Relaxed structures from a DFT study of SiH3 adsorbed on Mo(110) precovered with 1.7 (CH3)3CN per nm²

They can include metastable forms and reference structures, such as a clean host or a free molecule. Learned potentials proposed many of the starting structures, and made any amorphous part.

A slab (C12H30Mo100N3Si), relaxed in rev-vdW-DF2 with the first 50 atoms held:
146
Lattice="13.6343 0 0 -4.5448 12.8545 0 0 0 25" pbc="T T F"
Mo 0 0 6
Mo 2.727 0 6
Mo 5.454 0 6
Mo 8.181 0 6
Mo 10.907 0 6
Mo -0.909 2.571 6
Mo 1.818 2.571 6
Mo 4.545 2.571 6
Mo 7.272 2.571 6
Mo 9.998 2.571 6
Mo -1.818 5.142 6
Mo 0.909 5.142 6
Mo 3.636 5.142 6
Mo 6.363 5.142 6
Mo 9.089 5.142 6
Mo -2.727 7.713 6
Mo 0 7.713 6
Mo 2.727 7.713 6
Mo 5.454 7.713 6
Mo 8.181 7.713 6
Mo -3.636 10.284 6
Mo -0.909 10.284 6
Mo 1.818 10.284 6
Mo 4.545 10.284 6
Mo 7.272 10.284 6
Mo 0.909 1.286 8.226
Mo 3.636 1.286 8.226
Mo 6.363 1.286 8.226
Mo 9.089 1.286 8.226
Mo 11.816 1.286 8.226
Mo 0 3.856 8.226
Mo 2.727 3.856 8.226
Mo 5.454 3.856 8.226
Mo 8.181 3.856 8.226
Mo 10.907 3.856 8.226
Mo -0.909 6.427 8.226
Mo 1.818 6.427 8.226
Mo 4.545 6.427 8.226
Mo 7.272 6.427 8.226
Mo 9.999 6.427 8.226
Mo -1.818 8.998 8.226
Mo 0.909 8.998 8.226
Mo 3.636 8.998 8.226
Mo 6.363 8.998 8.226
Mo 9.089 8.998 8.226
Mo -2.727 11.569 8.226
Mo 0 11.569 8.226
Mo 2.727 11.569 8.226
Mo 5.454 11.569 8.226
Mo 8.181 11.569 8.226
Mo 0 0.005 10.446
Mo 5.473 0.002 10.425
Mo 7.271 2.556 10.421
Mo 12.701 2.562 10.43
Mo 3.62 5.131 10.445
Mo -2.709 7.706 10.401
Mo 2.732 7.726 10.428
Mo 5.447 7.731 10.44
Mo 7.288 10.3 10.43
Mo 2.74 0 10.47
Mo 8.181 -0.001 10.456
Mo 1.807 2.569 10.47
Mo 4.554 2.568 10.455
Mo 9.988 2.573 10.474
Mo 0.91 5.135 10.478
Mo 6.362 5.138 10.477
Mo 9.076 5.146 10.479
Mo 11.813 5.141 10.482
Mo 0.004 7.712 10.478
Mo 8.186 7.709 10.482
Mo -3.619 10.276 10.458
Mo -0.908 10.291 10.47
Mo 1.822 10.287 10.471
Mo 4.552 10.293 10.461
Mo 6.354 12.848 10.456
Mo 0.911 1.266 12.586
Mo 3.64 1.275 12.58
Mo 6.371 1.275 12.572
Mo 9.082 1.308 12.592
Mo 11.832 1.293 12.586
Mo 2.755 3.806 12.634
Mo 5.475 3.829 12.576
Mo 11 3.804 12.631
Mo 8.188 3.863 12.645
Mo 4.536 6.394 12.608
Mo -0.997 6.481 12.619
Mo 0.981 8.915 12.608
Mo 6.365 9.032 12.636
Mo 9.13 8.992 12.574
Mo -2.766 11.586 12.641
Mo 0 11.554 12.645
Mo 2.71 11.573 12.6
Mo 5.442 11.561 12.596
Mo 8.161 11.583 12.573
Mo -0.008 3.85 12.661
Mo 1.788 6.397 12.657
Mo 7.269 6.449 12.712
Mo 10.024 6.43 12.661
Mo -1.815 8.986 12.663
Mo 3.591 8.999 12.67
H 7.711 8.25 13.716
N 1.401 4.762 13.934
N -1.391 10.638 13.928
N 8.664 5.447 13.954
H 4.809 6.251 14.43
Si 5.081 7.93 14.497
H 10.149 3.612 15.26
H -0.608 3.659 15.428
C 1.296 4.742 15.427
C 8.776 5.302 15.439
H 0.345 9.17 15.378
C -1.309 10.589 15.42
H 7.6 3.46 15.524
H 10.954 5.207 15.459
H -0.309 6.221 15.465
H 0.858 10.878 15.513
H 0.832 2.611 15.559
H 3.162 3.633 15.642
H 1.329 6.916 15.62
H -2.122 8.572 15.557
H -3.356 9.862 15.645
H -0.88 12.72 15.618
H 6.636 4.952 15.7
H 9.581 7.309 15.685
H -2.616 12.317 15.686
C 10.094 4.593 15.775
H 3.348 5.401 15.78
C 0.099 10.147 15.837
C 0.4 3.576 15.87
C 0.692 6.065 15.911
H 7.816 7.208 15.911
C 7.593 4.473 15.961
C 2.694 4.554 16.03
H 5.247 7.898 15.992
C -2.336 9.581 15.952
C -1.61 11.982 15.989
C 8.769 6.689 16.093
H 10.179 4.405 16.857
H 0.166 10.034 16.93
H 0.293 3.572 16.966
H 0.583 6.067 17.007
H 7.649 4.377 17.057
H 2.626 4.47 17.126
H -2.299 9.536 17.052
H -1.565 11.962 17.089
H 8.911 6.596 17.181

A slab (C12H30Mo100N3Si), relaxed in rev-vdW-DF2 with the first 50 atoms held:
146
Lattice="13.6343 0 0 -4.5448 12.8545 0 0 0 25" pbc="T T F"
Mo 0 0 6
Mo 2.727 0 6
Mo 5.454 0 6
Mo 8.181 0 6
Mo 10.907 0 6
Mo -0.909 2.571 6
Mo 1.818 2.571 6
Mo 4.545 2.571 6
Mo 7.272 2.571 6
Mo 9.998 2.571 6
Mo -1.818 5.142 6
Mo 0.909 5.142 6
Mo 3.636 5.142 6
Mo 6.363 5.142 6
Mo 9.089 5.142 6
Mo -2.727 7.713 6
Mo 0 7.713 6
Mo 2.727 7.713 6
Mo 5.454 7.713 6
Mo 8.181 7.713 6
Mo -3.636 10.284 6
Mo -0.909 10.284 6
Mo 1.818 10.284 6
Mo 4.545 10.284 6
Mo 7.272 10.284 6
Mo 0.909 1.286 8.226
Mo 3.636 1.286 8.226
Mo 6.363 1.286 8.226
Mo 9.089 1.286 8.226
Mo 11.816 1.286 8.226
Mo 0 3.856 8.226
Mo 2.727 3.856 8.226
Mo 5.454 3.856 8.226
Mo 8.181 3.856 8.226
Mo 10.907 3.856 8.226
Mo -0.909 6.427 8.226
Mo 1.818 6.427 8.226
Mo 4.545 6.427 8.226
Mo 7.272 6.427 8.226
Mo 9.999 6.427 8.226
Mo -1.818 8.998 8.226
Mo 0.909 8.998 8.226
Mo 3.636 8.998 8.226
Mo 6.363 8.998 8.226
Mo 9.089 8.998 8.226
Mo -2.727 11.569 8.226
Mo 0 11.569 8.226
Mo 2.727 11.569 8.226
Mo 5.454 11.569 8.226
Mo 8.181 11.569 8.226
Mo -1.809 5.133 10.406
Mo 6.349 5.117 10.417
Mo 3.637 5.169 10.432
Mo 8.167 7.717 10.442
Mo -3.618 10.303 10.429
Mo 1.837 10.29 10.421
Mo 3.639 12.839 10.427
Mo 9.065 12.846 10.434
Mo 2.718 0 10.47
Mo 10.895 0 10.473
Mo 1.824 2.569 10.475
Mo 4.535 2.572 10.464
Mo 7.28 2.561 10.464
Mo 9.99 2.57 10.474
Mo 12.724 2.569 10.481
Mo 0.91 5.144 10.484
Mo 9.098 5.139 10.472
Mo -0.005 7.718 10.472
Mo 2.721 7.724 10.471
Mo 5.458 7.702 10.456
Mo 10.903 7.71 10.476
Mo -0.894 10.278 10.466
Mo 4.556 10.274 10.468
Mo 7.282 10.273 10.467
Mo 0.915 12.851 10.452
Mo 6.362 1.278 12.577
Mo 11.91 1.251 12.611
Mo -0.087 3.917 12.621
Mo 5.466 3.859 12.565
Mo 8.139 3.871 12.643
Mo 1.881 6.347 12.619
Mo 4.537 6.418 12.589
Mo 7.266 6.409 12.595
Mo 10.005 6.408 12.585
Mo 0.917 8.986 12.648
Mo 3.589 9.002 12.608
Mo 9.125 9.01 12.641
Mo -2.708 11.572 12.567
Mo 0.014 11.57 12.576
Mo 2.736 11.563 12.572
Mo 5.44 11.604 12.614
Mo 8.193 11.593 12.577
Mo 0.927 1.308 12.66
Mo 3.686 1.257 12.652
Mo 9.107 1.284 12.659
Mo 2.716 3.843 12.656
Mo 10.908 3.871 12.666
Mo -0.925 6.409 12.658
Mo -1.82 9.026 12.651
Mo 6.283 9.05 12.703
N 2.339 2.209 13.948
N 9.508 2.927 13.936
N -0.465 8.039 13.932
Si 7.732 7.96 14.508
H 9.024 9.063 14.494
H 6.462 9.117 14.552
C 2.307 2.266 15.44
C 9.532 2.866 15.43
H 0.701 3.739 15.444
H 1.152 6.441 15.383
C -0.397 7.974 15.424
H 8.808 0.804 15.528
H 11.262 1.54 15.463
H 3.22 4.249 15.546
H -1.373 6.024 15.538
H 1.782 8.11 15.536
H 1.802 0.152 15.648
H 0.147 2.043 15.579
H 7.518 2.038 15.589
H 4.388 2.902 15.616
H 11.666 3.279 15.575
H 9.83 5.017 15.649
H -2.495 7.41 15.64
H 0.181 10.069 15.634
H 3.554 0.488 15.671
H 8.12 4.518 15.655
H -1.58 9.789 15.692
C 0.973 7.43 15.847
C 8.542 1.801 15.921
C 10.946 2.508 15.895
C 0.927 2.753 15.893
C 3.389 3.233 15.942
C -1.502 7.043 15.944
C 2.57 0.861 16.001
C 9.132 4.237 15.992
H 7.804 7.766 15.993
C -0.602 9.383 15.998
H 1.025 7.304 16.94
H 8.551 1.749 17.021
H 10.989 2.422 16.992
H 0.886 2.858 16.989
H 3.377 3.284 17.042
H -1.47 6.983 17.044
H 2.554 0.879 17.102
H 9.139 4.215 17.093
H -0.564 9.357 17.098

A slab (C12H30Mo100N3Si), relaxed in rev-vdW-DF2 with the first 50 atoms held:
146
Lattice="13.6343 0 0 -4.5448 12.8545 0 0 0 25" pbc="T T F"
Mo 0 0 6
Mo 2.727 0 6
Mo 5.454 0 6
Mo 8.181 0 6
Mo 10.907 0 6
Mo -0.909 2.571 6
Mo 1.818 2.571 6
Mo 4.545 2.571 6
Mo 7.272 2.571 6
Mo 9.998 2.571 6
Mo -1.818 5.142 6
Mo 0.909 5.142 6
Mo 3.636 5.142 6
Mo 6.363 5.142 6
Mo 9.089 5.142 6
Mo -2.727 7.713 6
Mo 0 7.713 6
Mo 2.727 7.713 6
Mo 5.454 7.713 6
Mo 8.181 7.713 6
Mo -3.636 10.284 6
Mo -0.909 10.284 6
Mo 1.818 10.284 6
Mo 4.545 10.284 6
Mo 7.272 10.284 6
Mo 0.909 1.286 8.226
Mo 3.636 1.286 8.226
Mo 6.363 1.286 8.226
Mo 9.089 1.286 8.226
Mo 11.816 1.286 8.226
Mo 0 3.856 8.226
Mo 2.727 3.856 8.226
Mo 5.454 3.856 8.226
Mo 8.181 3.856 8.226
Mo 10.907 3.856 8.226
Mo -0.909 6.427 8.226
Mo 1.818 6.427 8.226
Mo 4.545 6.427 8.226
Mo 7.272 6.427 8.226
Mo 9.999 6.427 8.226
Mo -1.818 8.998 8.226
Mo 0.909 8.998 8.226
Mo 3.636 8.998 8.226
Mo 6.363 8.998 8.226
Mo 9.089 8.998 8.226
Mo -2.727 11.569 8.226
Mo 0 11.569 8.226
Mo 2.727 11.569 8.226
Mo 5.454 11.569 8.226
Mo 8.181 11.569 8.226
Mo 5.474 0.003 10.424
Mo 7.273 2.554 10.421
Mo 12.704 2.566 10.432
Mo -2.715 7.703 10.401
Mo 2.734 7.726 10.44
Mo 5.457 7.71 10.405
Mo 7.284 10.3 10.437
Mo -0.001 0.001 10.452
Mo 1.809 2.569 10.47
Mo 4.555 2.567 10.452
Mo 9.986 2.575 10.471
Mo 0.911 5.139 10.485
Mo 3.62 5.134 10.454
Mo 6.364 5.136 10.477
Mo 9.073 5.147 10.482
Mo 11.812 5.141 10.481
Mo 0.003 7.714 10.481
Mo 8.185 7.712 10.477
Mo -3.626 10.273 10.47
Mo -0.909 10.29 10.473
Mo 1.819 10.288 10.465
Mo 4.553 10.283 10.462
Mo -1.806 12.851 10.472
Mo 3.637 12.852 10.457
Mo 6.354 12.853 10.46
Mo 0.915 1.27 12.589
Mo 3.637 1.27 12.579
Mo 6.373 1.272 12.573
Mo 9.082 1.307 12.596
Mo 11.834 1.301 12.584
Mo 2.763 3.803 12.632
Mo 5.478 3.819 12.571
Mo 10.995 3.813 12.621
Mo 4.534 6.398 12.632
Mo -1.008 6.49 12.614
Mo 0.985 8.922 12.613
Mo 3.604 8.981 12.608
Mo 6.378 9.042 12.646
Mo 9.117 8.995 12.562
Mo 0.004 11.555 12.644
Mo 2.716 11.559 12.591
Mo 5.441 11.59 12.591
Mo 8.188 11.588 12.576
Mo -0.007 3.858 12.665
Mo 8.184 3.864 12.651
Mo 1.777 6.395 12.673
Mo 10 6.449 12.663
Mo 7.25 6.463 12.725
Mo -1.82 8.989 12.661
Mo -2.756 11.593 12.659
N 1.42 4.747 13.941
N -1.376 10.633 13.933
N 8.639 5.457 13.956
H 4.375 6.341 14.434
H 6.226 9.378 14.417
Si 5.471 7.719 14.496
H 10.031 3.535 15.274
H 0.332 9.103 15.343
H -0.678 3.851 15.431
C 1.338 4.703 15.435
H 10.939 5.082 15.394
C 8.776 5.318 15.44
C -1.268 10.581 15.424
H 0.628 2.639 15.54
H 0.91 10.791 15.487
H 3.05 3.359 15.589
H 7.492 3.555 15.573
H -0.085 6.353 15.56
H -2.143 8.597 15.579
H -0.754 12.694 15.61
H 6.627 5.105 15.75
H 1.626 6.857 15.654
H 9.743 7.252 15.659
H -3.335 9.924 15.675
H -2.501 12.358 15.716
C 10.054 4.531 15.757
H 3.465 5.085 15.774
C 0.13 10.085 15.814
C 0.314 3.643 15.866
H 7.978 7.305 15.871
C 2.71 4.322 16.008
C 7.557 4.571 15.999
C 0.908 6.077 15.96
H 5.366 7.792 15.986
C -2.321 9.612 15.973
C -1.503 11.985 15.998
C 8.88 6.71 16.075
H 10.167 4.375 16.842
H 0.211 9.957 16.905
H 0.21 3.635 16.963
H 2.645 4.216 17.103
H 7.631 4.484 17.094
H 0.848 6.071 17.06
H -2.274 9.57 17.073
H -1.434 11.963 17.097
H 9.009 6.626 17.165

A slab (C12H30Mo100N3Si), relaxed in rev-vdW-DF2 with the first 50 atoms held:
146
Lattice="13.6343 0 0 -4.5448 12.8545 0 0 0 25" pbc="T T F"
Mo 0 0 6
Mo 2.727 0 6
Mo 5.454 0 6
Mo 8.181 0 6
Mo 10.907 0 6
Mo -0.909 2.571 6
Mo 1.818 2.571 6
Mo 4.545 2.571 6
Mo 7.272 2.571 6
Mo 9.998 2.571 6
Mo -1.818 5.142 6
Mo 0.909 5.142 6
Mo 3.636 5.142 6
Mo 6.363 5.142 6
Mo 9.089 5.142 6
Mo -2.727 7.713 6
Mo 0 7.713 6
Mo 2.727 7.713 6
Mo 5.454 7.713 6
Mo 8.181 7.713 6
Mo -3.636 10.284 6
Mo -0.909 10.284 6
Mo 1.818 10.284 6
Mo 4.545 10.284 6
Mo 7.272 10.284 6
Mo 0.909 1.286 8.226
Mo 3.636 1.286 8.226
Mo 6.363 1.286 8.226
Mo 9.089 1.286 8.226
Mo 11.816 1.286 8.226
Mo 0 3.856 8.226
Mo 2.727 3.856 8.226
Mo 5.454 3.856 8.226
Mo 8.181 3.856 8.226
Mo 10.907 3.856 8.226
Mo -0.909 6.427 8.226
Mo 1.818 6.427 8.226
Mo 4.545 6.427 8.226
Mo 7.272 6.427 8.226
Mo 9.999 6.427 8.226
Mo -1.818 8.998 8.226
Mo 0.909 8.998 8.226
Mo 3.636 8.998 8.226
Mo 6.363 8.998 8.226
Mo 9.089 8.998 8.226
Mo -2.727 11.569 8.226
Mo 0 11.569 8.226
Mo 2.727 11.569 8.226
Mo 5.454 11.569 8.226
Mo 8.181 11.569 8.226
Mo 5.453 0.015 10.428
Mo 7.258 2.562 10.425
Mo 3.645 5.141 10.404
Mo 5.453 7.718 10.42
Mo 10.894 7.72 10.402
Mo 7.278 10.294 10.437
Mo 9.087 12.835 10.432
Mo 2.724 -0.001 10.486
Mo 8.177 0 10.454
Mo 10.905 0.006 10.456
Mo -0.903 2.564 10.466
Mo 1.817 2.576 10.476
Mo 4.543 2.579 10.471
Mo 9.989 2.578 10.469
Mo 0.913 5.14 10.467
Mo 6.362 5.138 10.478
Mo 9.086 5.139 10.47
Mo 11.807 5.149 10.465
Mo -0.011 7.719 10.464
Mo 2.733 7.704 10.457
Mo 8.179 7.714 10.484
Mo -3.631 10.272 10.473
Mo -0.899 10.284 10.471
Mo 1.818 10.287 10.471
Mo 4.55 10.281 10.463
Mo 3.712 1.211 12.62
Mo 6.373 1.291 12.578
Mo 9.082 1.295 12.584
Mo 11.811 1.296 12.582
Mo 2.717 3.84 12.628
Mo 5.468 3.829 12.597
Mo 8.179 3.869 12.643
Mo -0.908 6.43 12.572
Mo 1.787 6.437 12.572
Mo 4.514 6.378 12.641
Mo 7.237 6.463 12.627
Mo 9.996 6.464 12.644
Mo -1.831 8.982 12.644
Mo 3.606 9.021 12.648
Mo 9.133 8.989 12.604
Mo -2.8 11.645 12.617
Mo 2.733 11.579 12.583
Mo 5.449 11.584 12.586
Mo 8.181 11.595 12.569
Mo 0.912 1.289 12.668
Mo 10.933 3.845 12.659
Mo -0.034 3.885 12.654
Mo 0.94 8.975 12.659
Mo 6.372 9.029 12.663
Mo -0.017 11.562 12.657
N 1.338 2.913 13.938
N 9.554 4.824 13.928
N -0.446 9.925 13.931
H 4.57 6.222 14.455
Si 5.162 7.894 14.511
H 6.502 9.055 14.477
H 3.46 2.043 15.377
C 1.45 2.891 15.428
C 9.466 4.899 15.419
H 8.043 6.546 15.362
C -0.501 9.991 15.423
H -2.276 11.259 15.412
H 2.151 0.828 15.538
H 2.885 4.54 15.506
H 7.282 4.925 15.478
H -2.632 9.515 15.549
H 0.155 12.075 15.506
H 8.722 2.858 15.631
H 1.179 5.049 15.616
H 11.594 5.335 15.648
H 10.555 6.782 15.56
H -0.724 7.831 15.649
H 1.482 10.884 15.617
H -0.261 1.559 15.682
H 10.496 2.993 15.703
H -0.67 3.292 15.72
H 0.967 8.397 15.68
C 2.48 1.834 15.847
C 8.131 5.541 15.817
C 1.899 4.274 15.924
C -1.935 10.308 15.864
C 0.445 11.093 15.921
C 0.081 2.548 16.029
C 9.554 3.481 16
C 10.622 5.754 15.955
H 5.2 7.851 16.005
C -0.061 8.638 15.999
H 2.621 1.833 16.939
H 8.059 5.661 16.91
H 1.977 4.281 17.022
H -1.993 10.414 16.959
H 0.409 11.162 17.02
H 0.135 2.538 17.129
H 9.507 3.514 17.1
H 10.589 5.802 17.055
H -0.086 8.664 17.1
